Relaxed structures: Mg6MnAs2

The Mn and As atoms of Mg6MnAs2 were arranged in different patterns on the sites that they share. All patterns used one cell of 18 atoms with 6 of these sites, and the atoms and the lattice relaxed.

Mg6MnAs2 (P-62m), P-62m order with 50% unlike pairs, spin-polarized, relaxed in PBEsol (VASP):
{"group": "P-62m", "cell": {"a": 7.163, "c": 3.985}, "sites": [["As", "2d", "1/3", "2/3", 0.5], ["Mg", "3f", 0, 0.4027, 0], ["Mg", "3g", 0, 0.7436, 0.5], ["Mn", "1a", 0, 0, 0]]}

Mg6MnAs2 (P-62m), P-62m order with 50% unlike pairs, spin-polarized, relaxed in r2SCAN (VASP):
{"group": "P-62m", "cell": {"a": 7.197, "c": 4.03}, "sites": [["As", "2d", "1/3", "2/3", 0.5], ["Mg", "3f", 0, 0.4048, 0], ["Mg", "3g", 0, 0.7393, 0.5], ["Mn", "1a", 0, 0, 0]]}

Mg6MnAs2 (P-62c), spin-polarized, not the ground state, unstable to distortion according to a learned potential, relaxed in r2SCAN (VASP):
{"group": "P-62c", "cell": {"a": 7.571, "c": 7.352}, "sites": [["As", "2a", 0, 0, 0], ["As", "2d", "1/3", "2/3", 0.75], ["Mg", "6g", 0, 0.3981, 0], ["Mg", "6h", 0.0042, 0.7398, 0.25], ["Mn", "2c", "1/3", "2/3", 0.25]]}

Mg6MnAs2 (P3), spin-polarized, relaxed in r2SCAN (VASP) (doubtful):
{"group": "P3", "cell": {"a": 7.003, "c": 8.741}, "sites": [["As", "1a", 0, 0, 0.5208], ["As", "1b", "1/3", "2/3", 0.7301], ["As", "1c", "2/3", "1/3", 0.2453], ["As", "1c", "2/3", "1/3", 0.6847], ["Mg", "3d", 0.0141, 0.4131, 0.0081], ["Mg", "3d", 0.0229, 0.4217, 0.4962], ["Mg", "3d", 0.2524, 0.2407, 0.2555], ["Mg", "3d", 0.266, 0.2511, 0.7619], ["Mn", "1a", 0, 0, 0.0051], ["Mn", "1b", "1/3", "2/3", 0.2491]]}

Mg6MnAs2 (P-62m), P-62m order with 42% unlike pairs, spin-polarized, not the ground state, unstable to distortion according to a learned potential, relaxed in PBEsol (VASP):
{"group": "P-62m", "cell": {"a": 7.202, "c": 8.03}, "sites": [["As", "2d", "1/3", "2/3", 0.5], ["As", "2e", 0, 0, 0.2673], ["Mg", "3f", 0, 0.746, 0], ["Mg", "3g", 0, 0.7323, 0.5], ["Mg", "6i", 0, 0.4055, 0.225], ["Mn", "2c", "1/3", "2/3", 0]]}

Mg6MnAs2 (P-62m), P-62m order with 42% unlike pairs, spin-polarized, not the ground state, unstable to distortion according to a learned potential, relaxed in r2SCAN (VASP):
{"group": "P-62m", "cell": {"a": 7.188, "c": 8.226}, "sites": [["As", "2d", "1/3", "2/3", 0.5], ["As", "2e", 0, 0, 0.2717], ["Mg", "3f", 0, 0.7504, 0], ["Mg", "3g", 0, 0.7306, 0.5], ["Mg", "6i", 0, 0.4027, 0.2275], ["Mn", "2c", "1/3", "2/3", 0]]}
